Relaxed crystal structures

Rb2LiAlH6 (P-3m1), relaxed in r2SCANh:
{"group": "P-3m1", "cell": {"a": 5.868, "c": 4.866}, "sites": [["Rb", "2d", "1/3", "2/3", 0.2525], ["Li", "1a", 0, 0, 0], ["Al", "1b", 0, 0, 0.5], ["H", "6i", 0.1377, 0.8623, 0.7193]]}

Rb16Li8GaAl7H48 (C2/m), relaxed in r2SCANh:
{"group": "C2/m", "cell": {"a": 19.445, "b": 11.735, "c": 14.064, "beta": 133.73}, "sites": [["Rb", "4i", 0.1046, 0, 0.3329], ["Rb", "4i", 0.1453, 0, 0.6667], ["Rb", "4i", 0.3549, 0, 0.3337], ["Rb", "4i", 0.3952, 0, 0.6666], ["Rb", "8j", 0.1049, 0.2502, 0.8332], ["Rb", "8j", 0.145, 0.2496, 0.1665], ["Li", "4i", 0.1244, 0, 1], ["Li", "4i", 0.3747, 0, 0.9999], ["Li", "8j", 0.125, 0.2499, 0.5], ["Ga", "2a", 0, 0, 0], ["Al", "2b", 0, 0.5, 0], ["Al", "4f", 0.25, 0.25, 0.5], ["Al", "4h", 0, 0.2499, 0.5], ["Al", "4i", 0.2495, 0, 1], ["H", "4i", 0.1245, 0, 0.1394], ["H", "4i", 0.1258, 0, 0.8622], ["H", "4i", 0.3733, 0, 0.1376], ["H", "4i", 0.3763, 0, 0.8623], ["H", "8j", 0.02, 0.1046, 0.9303], ["H", "8j", 0.0204, 0.1467, 0.4311], ["H", "8j", 0.0204, 0.3532, 0.4311], ["H", "8j", 0.0205, 0.3967, 0.9312], ["H", "8j", 0.1237, 0.25, 0.6377], ["H", "8j", 0.1263, 0.25, 0.3623], ["H", "8j", 0.2291, 0.1033, 0.0688], ["H", "8j", 0.2296, 0.1467, 0.5689], ["H", "8j", 0.2296, 0.3533, 0.5689], ["H", "8j", 0.23, 0.3968, 0.0688]]}

Rb16Li8TlAl7H48 (C2/m), relaxed in r2SCANh:
{"group": "C2/m", "cell": {"a": 19.624, "b": 11.803, "c": 14.165, "beta": 133.82}, "sites": [["Rb", "4i", 0.0231, 0, 0.6668], ["Rb", "4i", 0.2325, 0, 0.3395], ["Rb", "4i", 0.2715, 0, 0.6669], ["Rb", "4i", 0.4776, 0, 0.3335], ["Rb", "8j", 0.0218, 0.2548, 0.1696], ["Rb", "8j", 0.2278, 0.2501, 0.8333], ["Li", "4i", 0.1307, 0, 0.9997], ["Li", "4i", 0.3762, 0, 0.9992], ["Li", "8j", 0.1252, 0.2495, 0.5004], ["Tl", "2a", 0, 0, 0], ["Al", "2b", 0, 0.5, 0], ["Al", "4f", 0.25, 0.25, 0.5], ["Al", "4h", 0, 0.2504, 0.5], ["Al", "4i", 0.2532, 0, 0.0003], ["H", "4i", 0.0141, 0, 0.1543], ["H", "4i", 0.2385, 0, 0.8629], ["H", "4i", 0.2668, 0, 0.137], ["H", "4i", 0.4859, 0, 0.8628], ["H", "8j", 0.0139, 0.2504, 0.637], ["H", "8j", 0.0885, 0.3974, 0.0685], ["H", "8j", 0.0888, 0.1476, 0.5685], ["H", "8j", 0.0888, 0.3532, 0.5685], ["H", "8j", 0.1015, 0.1158, 0.0773], ["H", "8j", 0.1584, 0.3971, 0.9311], ["H", "8j", 0.1614, 0.1474, 0.4317], ["H", "8j", 0.161, 0.3529, 0.4314], ["H", "8j", 0.1643, 0.1025, 0.9319], ["H", "8j", 0.2361, 0.25, 0.3632]]}

Rb16Li7AuAl8H48 (C2/m), relaxed in r2SCANh:
{"group": "C2/m", "cell": {"a": 19.615, "b": 11.766, "c": 14.058, "beta": 133.46}, "sites": [["Rb", "4i", 0.1025, 0, 0.3316], ["Rb", "4i", 0.1374, 0, 0.659], ["Rb", "4i", 0.3531, 0, 0.3356], ["Rb", "4i", 0.3988, 0, 0.6713], ["Rb", "8j", 0.1051, 0.2488, 0.8353], ["Rb", "8j", 0.151, 0.2483, 0.173], ["Li", "2a", 0, 0, 0], ["Li", "4f", 0.25, 0.25, 0.5], ["Li", "4h", 0, 0.2527, 0.5], ["Li", "4i", 0.247, 0, 0.0007], ["Au", "2b", 0, 0.5, 0], ["Al", "4i", 0.1247, 0, 0.0021], ["Al", "4i", 0.3598, 0, 0.981], ["Al", "8j", 0.1232, 0.2508, 0.4963], ["H", "4i", 0.1111, 0, 0.865], ["H", "4i", 0.1388, 0, 0.1399], ["H", "4i", 0.329, 0, 0.8324], ["H", "4i", 0.3904, 0, 0.13], ["H", "8j", 0.0345, 0.1483, 0.4282], ["H", "8j", 0.0348, 0.3542, 0.4282], ["H", "8j", 0.0371, 0.1032, 0.934], ["H", "8j", 0.0446, 0.3929, 0.9467], ["H", "8j", 0.11, 0.2509, 0.359], ["H", "8j", 0.1367, 0.2516, 0.634], ["H", "8j", 0.211, 0.1481, 0.5645], ["H", "8j", 0.2114, 0.3541, 0.5647], ["H", "8j", 0.2139, 0.1026, 0.071], ["H", "8j", 0.2233, 0.3951, 0.0738]]}

Rb12Li5AuAl6H36 (R-3), no spin, relaxed in r2SCANh:
{"group": "R-3", "cell": {"a": 10.218, "c": 29.424}, "sites": [["Au", "3a", 0, 0, 0], ["Li", "3b", 0, 0, 0.5], ["Li", "6c", 0, 0, 0.1687], ["Li", "6c", 0, 0, 0.334], ["Al", "6c", 0, 0, 0.0865], ["Al", "6c", 0, 0, 0.251], ["Al", "6c", 0, 0, 0.417], ["H", "18f", -0.0002, 0.145, 0.05], ["H", "18f", 0.0002, 0.8616, 0.1209], ["H", "18f", -0.0004, 0.1366, 0.2143], ["H", "18f", 0.0003, 0.863, 0.287], ["H", "18f", 0.0004, 0.1372, 0.3807], ["H", "18f", -0.0005, 0.8626, 0.4534], ["Rb", "18f", 0.3345, 0.335, 0.0425], ["Rb", "18f", 0.3305, 0.3334, 0.2082]]}

Rb16Li8Al8H47Cl (P1), relaxed in r2SCANh:
{"group": "P1", "cell": {"a": 11.466, "b": 11.85, "c": 11.823, "alpha": 120.07, "beta": 74.93, "gamma": 75.04}, "sites": [["Rb", "1a", 0.1262, 0.2702, 0.1035], ["Rb", "1a", 0.3935, 0.9775, 0.6509], ["Rb", "1a", 0.1479, 0.2637, 0.6047], ["Rb", "1a", 0.395, 0.9612, 0.1422], ["Rb", "1a", 0.1475, 0.7653, 0.1027], ["Rb", "1a", 0.3976, 0.4749, 0.6484], ["Rb", "1a", 0.1501, 0.7669, 0.6047], ["Rb", "1a", 0.3928, 0.4851, 0.1431], ["Rb", "1a", 0.6736, 0, 0.837], ["Rb", "1a", 0.8943, 0.7251, 0.3961], ["Rb", "1a", 0.6504, 0.0138, 0.3524], ["Rb", "1a", 0.8948, 0.7254, 0.8979], ["Rb", "1a", 0.6508, 0.5132, 0.8511], ["Rb", "1a", 0.8962, 0.2245, 0.3976], ["Rb", "1a", 0.6484, 0.5148, 0.3537], ["Rb", "1a", 0.8919, 0.2259, 0.8973], ["Li", "1a", 0.0254, -0.0088, -0.0014], ["Li", "1a", 0.0212, -0.0048, 0.4999], ["Li", "1a", 0.0205, 0.4965, -0.0011], ["Li", "1a", 0.0177, 0.497, 0.5033], ["Li", "1a", 0.5215, 0.7439, 0.7481], ["Li", "1a", 0.5205, 0.7466, 0.2532], ["Li", "1a", 0.5202, 0.2445, 0.7491], ["Li", "1a", 0.5278, 0.244, 0.2516], ["Al", "1a", 0.2735, 0.8657, 0.8713], ["Al", "1a", 0.2705, 0.8715, 0.3775], ["Al", "1a", 0.2702, 0.3708, 0.8725], ["Al", "1a", 0.2639, 0.3807, 0.393], ["Al", "1a", 0.7708, 0.6182, 0.6247], ["Al", "1a", 0.7702, 0.6203, 0.1254], ["Al", "1a", 0.7715, 0.1207, 0.6237], ["Al", "1a", 0.777, 0.119, 0.1262], ["Cl", "1a", 0.3976, 0.2125, 0.123], ["H", "1a", 0.1604, 0.9945, 0.5686], ["H", "1a", 0.3823, 0.9431, 0.8802], ["H", "1a", 0.1596, 0.2898, 0.8593], ["H", "1a", 0.3787, 0.2483, 0.882], ["H", "1a", 0.1633, 0.9889, 0.8582], ["H", "1a", 0.3789, 0.2493, 0.6796], ["H", "1a", 0.1645, 0.9901, 0.0642], ["H", "1a", 0.3795, 0.9532, 0.391], ["H", "1a", 0.1585, 0.2969, 0.3754], ["H", "1a", 0.3785, 0.2495, 0.39], ["H", "1a", 0.1624, 0.9933, 0.3623], ["H", "1a", 0.3803, 0.7481, 0.1859], ["H", "1a", 0.1611, 0.5003, 0.5809], ["H", "1a", 0.379, 0.4542, 0.8866], ["H", "1a", 0.1634, 0.7853, 0.8601], ["H", "1a", 0.382, 0.7419, 0.8852], ["H", "1a", 0.16, 0.4949, 0.861], ["H", "1a", 0.3816, 0.7399, 0.6781], ["H", "1a", 0.1602, 0.4943, 0.0655], ["H", "1a", 0.3785, 0.4519, 0.39], ["H", "1a", 0.162, 0.7888, 0.3624], ["H", "1a", 0.3793, 0.7485, 0.391], ["H", "1a", 0.1583, 0.4998, 0.3755], ["H", "1a", 0.8875, -0.0053, 0.9333], ["H", "1a", 0.6616, 0.7432, 0.3174], ["H", "1a", 0.8804, 0.6998, 0.6386], ["H", "1a", 0.6639, 0.0371, 0.6091], ["H", "1a", 0.8816, -0.0024, 0.637], ["H", "1a", 0.6642, 0.74, 0.6088], ["H", "1a", 0.8818, -0.0031, 0.432], ["H", "1a", 0.6617, 0.7416, 0.8158], ["H", "1a", 0.8792, 0.7024, 0.1393], ["H", "1a", 0.6707, 0.036, 0.1128], ["H", "1a", 0.8858, -0.0034, 0.1404], ["H", "1a", 0.661, 0.7433, 0.1123], ["H", "1a", 0.8792, 0.4974, 0.9337], ["H", "1a", 0.6654, 0.2437, 0.3197], ["H", "1a", 0.8805, 0.2027, 0.6382], ["H", "1a", 0.6631, 0.5356, 0.6095], ["H", "1a", 0.8793, 0.4966, 0.6397], ["H", "1a", 0.663, 0.2427, 0.6097], ["H", "1a", 0.8824, 0.4947, 0.4327], ["H", "1a", 0.6626, 0.2431, 0.8153], ["H", "1a", 0.886, 0.2009, 0.14], ["H", "1a", 0.6611, 0.5384, 0.112], ["H", "1a", 0.8795, 0.4972, 0.1388], ["H", "1a", 0.671, 0.2415, 0.1125]]}

Rb16Li8InAl7H48 (C2/m), relaxed in r2SCANh:
{"group": "C2/m", "cell": {"a": 19.602, "b": 11.792, "c": 14.152, "beta": 133.82}, "sites": [["Rb", "4i", 0.0227, 0, 0.667], ["Rb", "4i", 0.232, 0, 0.3387], ["Rb", "4i", 0.2715, 0, 0.6669], ["Rb", "4i", 0.4777, 0, 0.3334], ["Rb", "8j", 0.0217, 0.2542, 0.1692], ["Rb", "8j", 0.2283, 0.2503, 0.8334], ["Li", "4i", 0.1301, 0, 0], ["Li", "4i", 0.3761, 0, 0.9994], ["Li", "8j", 0.1252, 0.2495, 0.5003], ["In", "2a", 0, 0, 0], ["Al", "2b", 0, 0.5, 0], ["Al", "4f", 0.25, 0.25, 0.5], ["Al", "4h", 0, 0.2502, 0.5], ["Al", "4i", 0.2528, 0, 0.0002], ["H", "4i", 0.014, 0, 0.1504], ["H", "4i", 0.2383, 0, 0.8628], ["H", "4i", 0.2665, 0, 0.1371], ["H", "4i", 0.4859, 0, 0.8627], ["H", "8j", 0.0139, 0.2503, 0.6371], ["H", "8j", 0.0889, 0.1474, 0.5686], ["H", "8j", 0.0889, 0.3531, 0.5685], ["H", "8j", 0.0886, 0.3972, 0.0686], ["H", "8j", 0.0988, 0.1128, 0.0753], ["H", "8j", 0.1587, 0.397, 0.9311], ["H", "8j", 0.1613, 0.1473, 0.4316], ["H", "8j", 0.161, 0.353, 0.4314], ["H", "8j", 0.1639, 0.1026, 0.9317], ["H", "8j", 0.2361, 0.25, 0.363]]}

Rb16Li7CuAl8H48 (C2/m), relaxed in r2SCANh:
{"group": "C2/m", "cell": {"a": 19.36, "b": 11.748, "c": 14.042, "beta": 133.57}, "sites": [["Rb", "4i", 0.0196, 0, 0.6657], ["Rb", "4i", 0.2297, 0, 0.3336], ["Rb", "4i", 0.2724, 0, 0.6667], ["Rb", "4i", 0.4805, 0, 0.3345], ["Rb", "8j", 0.0221, 0.2502, 0.1668], ["Rb", "8j", 0.2292, 0.2501, 0.8323], ["Li", "2a", 0, 0, 0], ["Li", "4f", 0.25, 0.25, 0.5], ["Li", "4h", 0, 0.25, 0.5], ["Li", "4i", 0.2518, 0, 0], ["Cu", "2b", 0, 0.5, 0], ["Al", "4i", 0.126, 0, 0.9999], ["Al", "4i", 0.3775, 0, 1], ["Al", "8j", 0.125, 0.2499, 0.5], ["H", "4i", 0.0022, 0, 0.8626], ["H", "4i", 0.2503, 0, 0.1375], ["H", "4i", 0.2549, 0, 0.8619], ["H", "4i", 0.4953, 0, 0.8612], ["H", "8j", 0.0012, 0.25, 0.3625], ["H", "8j", 0.0994, 0.3958, 0.0695], ["H", "8j", 0.1044, 0.1469, 0.5688], ["H", "8j", 0.1044, 0.3532, 0.5689], ["H", "8j", 0.1054, 0.103, 0.0689], ["H", "8j", 0.1416, 0.3965, 0.931], ["H", "8j", 0.1457, 0.1468, 0.4312], ["H", "8j", 0.1457, 0.3532, 0.4314], ["H", "8j", 0.1473, 0.103, 0.9314], ["H", "8j", 0.2487, 0.2502, 0.6375]]}

Rb16Li7AgAl8H48 (C2/m), relaxed in r2SCANh:
{"group": "C2/m", "cell": {"a": 19.615, "b": 11.782, "c": 14.15, "beta": 133.86}, "sites": [["Rb", "4i", 0.1034, 0, 0.3334], ["Rb", "4i", 0.1447, 0, 0.6646], ["Rb", "4i", 0.3527, 0, 0.3333], ["Rb", "4i", 0.3976, 0, 0.6653], ["Rb", "8j", 0.1037, 0.2484, 0.8324], ["Rb", "8j", 0.1482, 0.249, 0.1675], ["Li", "2a", 0, 0, 0], ["Li", "4f", 0.25, 0.25, 0.5], ["Li", "4h", 0, 0.2505, 0.5], ["Li", "4i", 0.2471, 0, 0.0004], ["Ag", "2b", 0, 0.5, 0], ["Al", "4i", 0.1237, 0, 0.9998], ["Al", "4i", 0.3699, 0, 0.9998], ["Al", "8j", 0.1249, 0.2498, 0.4999], ["H", "4i", 0.1099, 0, 0.8628], ["H", "4i", 0.1384, 0, 0.1374], ["H", "4i", 0.3516, 0, 0.8558], ["H", "4i", 0.3865, 0, 0.1381], ["H", "8j", 0.0353, 0.1029, 0.9314], ["H", "8j", 0.036, 0.147, 0.4313], ["H", "8j", 0.0361, 0.3529, 0.4314], ["H", "8j", 0.0403, 0.3921, 0.9282], ["H", "8j", 0.1109, 0.25, 0.3628], ["H", "8j", 0.1389, 0.25, 0.6371], ["H", "8j", 0.2127, 0.1028, 0.0686], ["H", "8j", 0.2137, 0.1471, 0.5686], ["H", "8j", 0.2138, 0.353, 0.5686], ["H", "8j", 0.2172, 0.3964, 0.0692]]}

Rb16Li8Al8H47F (P1), relaxed in r2SCANh:
{"group": "P1", "cell": {"a": 11.372, "b": 11.732, "c": 11.737, "alpha": 119.99, "beta": 74.98, "gamma": 75.05}, "sites": [["Rb", "1a", 0.1262, 0.2702, 0.1035], ["Rb", "1a", 0.3703, 0.9807, 0.6468], ["Rb", "1a", 0.1221, 0.2715, 0.6053], ["Rb", "1a", 0.3707, 0.9811, 0.1465], ["Rb", "1a", 0.1225, 0.7717, 0.1048], ["Rb", "1a", 0.3714, 0.4807, 0.6471], ["Rb", "1a", 0.1216, 0.773, 0.6057], ["Rb", "1a", 0.3706, 0.48, 0.1466], ["Rb", "1a", 0.6172, 0.0251, 0.8588], ["Rb", "1a", 0.8696, 0.7317, 0.3983], ["Rb", "1a", 0.6225, 0.0217, 0.3549], ["Rb", "1a", 0.8703, 0.7314, 0.8977], ["Rb", "1a", 0.6224, 0.5219, 0.8551], ["Rb", "1a", 0.8699, 0.2316, 0.3982], ["Rb", "1a", 0.6227, 0.5217, 0.3548], ["Rb", "1a", 0.8704, 0.2311, 0.8978], ["Li", "1a", -0.0033, 0.002, 0.0018], ["Li", "1a", -0.0038, 0.0014, 0.5012], ["Li", "1a", -0.0036, 0.5014, 0.0016], ["Li", "1a", -0.0047, 0.502, 0.5015], ["Li", "1a", 0.4961, 0.7511, 0.7508], ["Li", "1a", 0.4963, 0.7513, 0.251], ["Li", "1a", 0.4963, 0.2514, 0.7508], ["Li", "1a", 0.4975, 0.249, 0.2468], ["Al", "1a", 0.2465, 0.8761, 0.8758], ["Al", "1a", 0.2463, 0.8763, 0.3758], ["Al", "1a", 0.2464, 0.3763, 0.8758], ["Al", "1a", 0.2448, 0.3789, 0.3803], ["Al", "1a", 0.7457, 0.6273, 0.627], ["Al", "1a", 0.7464, 0.6265, 0.1263], ["Al", "1a", 0.7462, 0.1265, 0.6266], ["Al", "1a", 0.747, 0.1263, 0.1261], ["F", "1a", 0.3598, 0.2484, 0.1768], ["H", "1a", 0.1367, 1, 0.5685], ["H", "1a", 0.3562, 0.9586, 0.8891], ["H", "1a", 0.1369, 0.2934, 0.862], ["H", "1a", 0.3562, 0.2523, 0.8891], ["H", "1a", 0.137, 1.0002, 0.8622], ["H", "1a", 0.356, 0.2528, 0.6832], ["H", "1a", 0.1373, 1.0002, 0.0687], ["H", "1a", 0.3558, 0.9592, 0.3898], ["H", "1a", 0.1363, 0.2956, 0.3649], ["H", "1a", 0.3537, 0.2546, 0.3928], ["H", "1a", 0.1367, 1.0001, 0.362], ["H", "1a", 0.356, 0.7525, 0.1832], ["H", "1a", 0.1362, 0.5013, 0.5707], ["H", "1a", 0.3559, 0.4593, 0.8899], ["H", "1a", 0.1367, 0.7938, 0.8625], ["H", "1a", 0.356, 0.7525, 0.8899], ["H", "1a", 0.1366, 0.5002, 0.8623], ["H", "1a", 0.356, 0.7523, 0.6832], ["H", "1a", 0.1371, 0.4997, 0.0685], ["H", "1a", 0.3537, 0.4613, 0.3928], ["H", "1a", 0.1367, 0.7934, 0.362], ["H", "1a", 0.3559, 0.7526, 0.3898], ["H", "1a", 0.1363, 0.5011, 0.3649], ["H", "1a", 0.8574, 0.0026, 0.9339], ["H", "1a", 0.6364, 0.7503, 0.3189], ["H", "1a", 0.855, 0.7103, 0.6413], ["H", "1a", 0.6365, 0.0437, 0.6124], ["H", "1a", 0.8556, 0.003, 0.6407], ["H", "1a", 0.6363, 0.7504, 0.6125], ["H", "1a", 0.8559, 0.0028, 0.434], ["H", "1a", 0.6356, 0.7508, 0.8194], ["H", "1a", 0.8558, 0.7095, 0.1405], ["H", "1a", 0.6382, 0.0427, 0.1113], ["H", "1a", 0.8561, 0.0033, 0.1411], ["H", "1a", 0.6369, 0.7501, 0.1121], ["H", "1a", 0.8562, 0.5028, 0.9338], ["H", "1a", 0.6352, 0.2504, 0.3185], ["H", "1a", 0.8557, 0.2095, 0.6406], ["H", "1a", 0.6366, 0.5437, 0.6123], ["H", "1a", 0.8551, 0.5037, 0.6412], ["H", "1a", 0.6368, 0.2501, 0.6122], ["H", "1a", 0.856, 0.5033, 0.4343], ["H", "1a", 0.6361, 0.2505, 0.8191], ["H", "1a", 0.856, 0.2098, 0.1411], ["H", "1a", 0.6368, 0.5435, 0.1122], ["H", "1a", 0.8558, 0.503, 0.1405], ["H", "1a", 0.6381, 0.2495, 0.1113]]}
